Relaxed surfaces of Pb3SnTe4 (P4/mmm)

Miller indices refer to the conventional cell with roughly a = 4.6 Å, c = 13.0 Å. A slab's termination, or an adsorbate's site, needn't be the most stable one. Unless it was free, the lattice is the bulk crystal's, which may come from another functional.

A (310) slab (24 Pb, 8 Sn and 32 Te atoms), relaxed in r2SCAN+rVV10:
64
Lattice="12.9044 0 0 0 14.431 0 0 0 24.5217" pbc="T T F"
Te 3.261 5.73 7.191
Te 9.644 5.73 7.191
Te 0 12.921 7.189
Te 6.452 12.952 7.336
Pb 0 5.815 7.464
Pb 3.204 13.016 7.478
Pb 9.7 13.016 7.478
Sn 6.452 5.848 7.56
Te 3.257 1.394 8.568
Te 9.647 1.394 8.568
Te 0 8.62 8.58
Pb 0 1.188 8.683
Sn 6.452 1.168 8.72
Pb 3.227 8.402 8.697
Pb 9.678 8.402 8.697
Te 6.452 8.587 8.694
Pb 3.231 4.411 9.923
Pb 9.673 4.411 9.923
Pb 0 11.626 9.946
Sn 6.452 11.689 9.995
Te 0 4.314 10.094
Te 6.452 4.382 10.129
Te 3.261 11.536 10.111
Te 9.643 11.536 10.111
Pb 3.227 0.043 11.4
Pb 9.677 0.043 11.4
Pb 0 7.235 11.399
Sn 6.452 7.21 11.406
Te 0 0.018 11.499
Te 6.452 0.026 11.462
Te 3.26 7.221 11.51
Te 9.644 7.221 11.51
Te 3.26 2.881 13.012
Te 9.644 2.881 13.012
Te 0 10.083 13.023
Pb 0 2.866 13.123
Sn 6.452 2.892 13.116
Pb 3.227 10.059 13.121
Te 6.452 10.075 13.06
Pb 9.677 10.059 13.121
Te 6.452 5.719 14.393
Te 0 5.788 14.427
Te 3.261 12.997 14.41
Te 9.643 12.997 14.41
Sn 6.452 12.843 14.527
Pb 3.231 5.691 14.599
Pb 9.673 5.691 14.599
Pb 0 12.907 14.576
Te 6.452 1.515 15.828
Pb 3.227 1.7 15.825
Pb 9.678 1.7 15.825
Pb 0 8.914 15.839
Sn 6.452 8.934 15.802
Te 0 1.482 15.942
Te 3.257 8.708 15.954
Te 9.647 8.708 15.954
Sn 6.452 4.253 16.962
Pb 3.204 11.517 17.044
Pb 9.7 11.517 17.044
Pb 0 4.287 17.058
Te 6.452 11.581 17.186
Te 3.261 4.372 17.331
Te 9.644 4.372 17.331
Te 0 11.611 17.333

A (110) slab (18 Pb, 6 Sn and 24 Te atoms), relaxed in r2SCAN+rVV10 with the first 16 atoms held:
48
Lattice="6.4538 0 0 0 12.9044 0 0 0 30.5544" pbc="T T F"
Te 0 0 13.664
Pb 3.227 0 13.664
Pb 0 3.237 13.664
Te 3.227 3.27 13.664
Te 0 6.452 13.664
Sn 3.227 6.452 13.664
Te 3.227 9.634 13.664
Pb 0 9.668 13.664
Pb 0 0 16.891
Te 3.227 0 16.891
Pb 3.227 3.237 16.891
Te 0 3.27 16.891
Sn 0 6.452 16.891
Te 3.227 6.452 16.891
Te 0 9.634 16.891
Pb 3.227 9.668 16.891
Te 0 0 7.172
Te 3.227 3.268 7.179
Te 3.227 9.636 7.179
Pb 3.227 0 7.346
Pb 0 3.225 7.349
Te 0 6.452 7.31
Pb 0 9.679 7.349
Sn 3.227 6.452 7.449
Pb 0 0 10.286
Pb 3.227 3.23 10.292
Sn 0 6.452 10.301
Pb 3.227 9.675 10.292
Te 3.227 0 10.389
Te 0 3.26 10.393
Te 3.227 6.452 10.411
Te 0 9.645 10.393
Te 0 6.452 20.143
Te 0 0 20.166
Te 3.227 3.26 20.161
Te 3.227 9.645 20.161
Pb 3.227 0 20.269
Pb 0 3.23 20.262
Sn 3.227 6.452 20.253
Pb 0 9.675 20.262
Sn 0 6.452 23.105
Pb 0 0 23.208
Pb 3.227 3.225 23.205
Te 3.227 6.452 23.244
Pb 3.227 9.679 23.205
Te 3.227 0 23.382
Te 0 3.268 23.375
Te 0 9.636 23.375

A (110) slab with O added as an adsorbate (1 O, 9 Pb, 3 Sn and 12 Te atoms), relaxed in r2SCAN+rVV10 with the first 16 atoms held:
25
Lattice="6.4538 0 0 0 12.9044 0 0 0 20.8738" pbc="T T F"
Te 0 0 5.986
Te 3.227 3.27 5.986
Te 3.227 9.635 5.986
Pb 3.227 0 6.1
Pb 0 3.236 6.098
Te 0 6.452 6.082
Pb 0 9.669 6.098
Sn 3.227 6.452 6.169
Pb 0 0 9.187
Te 3.227 0 9.187
Pb 3.227 3.227 9.187
Te 0 3.262 9.187
Sn 0 6.452 9.187
Te 3.227 6.452 9.187
Te 0 9.642 9.187
Pb 3.227 9.677 9.187
Sn 2.578 6.094 12.201
Pb 6.293 3.133 12.304
Pb 6.296 9.629 12.306
Pb 3.076 12.676 12.315
Te 3.151 3.239 12.405
Te 3.108 9.657 12.379
Te 6.374 12.897 12.408
Te 6.106 6.445 12.556
O 4.19 6.628 13.189

A (110) slab with O added as an adsorbate (1 O, 9 Pb, 3 Sn and 12 Te atoms), relaxed in r2SCAN+rVV10 with the first 16 atoms held:
25
Lattice="6.4538 0 0 0 12.9044 0 0 0 20.8738" pbc="T T F"
Te 0 0 5.986
Te 3.227 3.27 5.986
Te 3.227 9.635 5.986
Pb 3.227 0 6.1
Pb 0 3.236 6.098
Te 0 6.452 6.082
Pb 0 9.669 6.098
Sn 3.227 6.452 6.169
Pb 0 0 9.187
Te 3.227 0 9.187
Pb 3.227 3.227 9.187
Te 0 3.262 9.187
Sn 0 6.452 9.187
Te 3.227 6.452 9.187
Te 0 9.642 9.187
Pb 3.227 9.677 9.187
O 5.809 5.932 11.42
Sn 3.779 6.258 12.19
Pb 0.013 3.291 12.291
Pb 0.178 9.75 12.296
Pb 3.333 12.842 12.31
Te 0.055 0.208 12.427
Te 3.28 3.368 12.414
Te 3.318 9.794 12.428
Te 0.567 6.694 12.85

A (110) slab with O added as an adsorbate (1 O, 9 Pb, 3 Sn and 12 Te atoms), relaxed in r2SCAN+rVV10 with the first 16 atoms held:
25
Lattice="6.4538 0 0 0 12.9044 0 0 0 20.8738" pbc="T T F"
Te 0 0 5.986
Te 3.227 3.27 5.986
Te 3.227 9.635 5.986
Pb 3.227 0 6.1
Pb 0 3.236 6.098
Te 0 6.452 6.082
Pb 0 9.669 6.098
Sn 3.227 6.452 6.169
Pb 0 0 9.187
Te 3.227 0 9.187
Pb 3.227 3.227 9.187
Te 0 3.262 9.187
Sn 0 6.452 9.187
Te 3.227 6.452 9.187
Te 0 9.642 9.187
Pb 3.227 9.677 9.187
Sn 3.506 6.318 12.227
Pb 3.484 0.129 12.334
Pb 0.094 3.425 12.302
Te 6.419 6.538 12.335
Pb 6.163 10.02 12.335
Te 0.26 0.112 12.397
Te 3.308 3.363 12.461
Te 2.808 9.312 12.554
O 4.003 10.88 12.868

A (110) slab with S added as an adsorbate (9 Pb, 1 S, 3 Sn and 12 Te atoms), relaxed in r2SCAN+rVV10 with the first 16 atoms held:
25
Lattice="6.4538 0 0 0 12.9044 0 0 0 20.8738" pbc="T T F"
Te 0 0 5.986
Te 3.227 3.27 5.986
Te 3.227 9.635 5.986
Pb 3.227 0 6.1
Pb 0 3.236 6.098
Te 0 6.452 6.082
Pb 0 9.669 6.098
Sn 3.227 6.452 6.169
Pb 0 0 9.187
Te 3.227 0 9.187
Pb 3.227 3.227 9.187
Te 0 3.262 9.187
Sn 0 6.452 9.187
Te 3.227 6.452 9.187
Te 0 9.642 9.187
Pb 3.227 9.677 9.187
Te 0.065 6.415 12.323
Pb 0.082 9.796 12.318
Pb 3.294 12.696 12.326
Te 0.021 -0.001 12.444
Te 3.268 3.204 12.436
Te 3.242 9.645 12.397
Pb 0.056 3.216 12.475
Sn 3.768 5.972 13.276
S 5.994 5.421 14.527

A (110) slab with S added as an adsorbate (9 Pb, 1 S, 3 Sn and 12 Te atoms), relaxed in r2SCAN+rVV10 with the first 16 atoms held:
25
Lattice="6.4538 0 0 0 12.9044 0 0 0 20.8738" pbc="T T F"
Te 0 0 5.986
Te 3.227 3.27 5.986
Te 3.227 9.635 5.986
Pb 3.227 0 6.1
Pb 0 3.236 6.098
Te 0 6.452 6.082
Pb 0 9.669 6.098
Sn 3.227 6.452 6.169
Pb 0 0 9.187
Te 3.227 0 9.187
Pb 3.227 3.227 9.187
Te 0 3.262 9.187
Sn 0 6.452 9.187
Te 3.227 6.452 9.187
Te 0 9.642 9.187
Pb 3.227 9.677 9.187
Pb 0.001 3.283 12.305
Sn 3.409 6.192 12.267
Te 6.325 6.447 12.347
Te 0.036 0.027 12.387
Te 3.22 3.191 12.462
Te 2.836 9.501 12.498
Pb 3.364 12.822 12.502
Pb 6.013 9.869 12.568
S 3.886 10.652 14.352

A (110) slab with S added as an adsorbate (9 Pb, 1 S, 3 Sn and 12 Te atoms), relaxed in r2SCAN+rVV10 with the first 16 atoms held:
25
Lattice="6.4538 0 0 0 12.9044 0 0 0 20.8738" pbc="T T F"
Te 0 0 5.986
Te 3.227 3.27 5.986
Te 3.227 9.635 5.986
Pb 3.227 0 6.1
Pb 0 3.236 6.098
Te 0 6.452 6.082
Pb 0 9.669 6.098
Sn 3.227 6.452 6.169
Pb 0 0 9.187
Te 3.227 0 9.187
Pb 3.227 3.227 9.187
Te 0 3.262 9.187
Sn 0 6.452 9.187
Te 3.227 6.452 9.187
Te 0 9.642 9.187
Pb 3.227 9.677 9.187
Sn 3.401 6.602 12.246
Pb 0.041 9.488 12.326
Te 3.235 3.279 12.387
Te 6.405 6.392 12.376
Te 3.276 9.608 12.406
Pb 6.393 3.194 12.473
Te 0.466 12.776 12.484
Pb 3.726 0.285 12.585
S 5.828 0.953 14.351
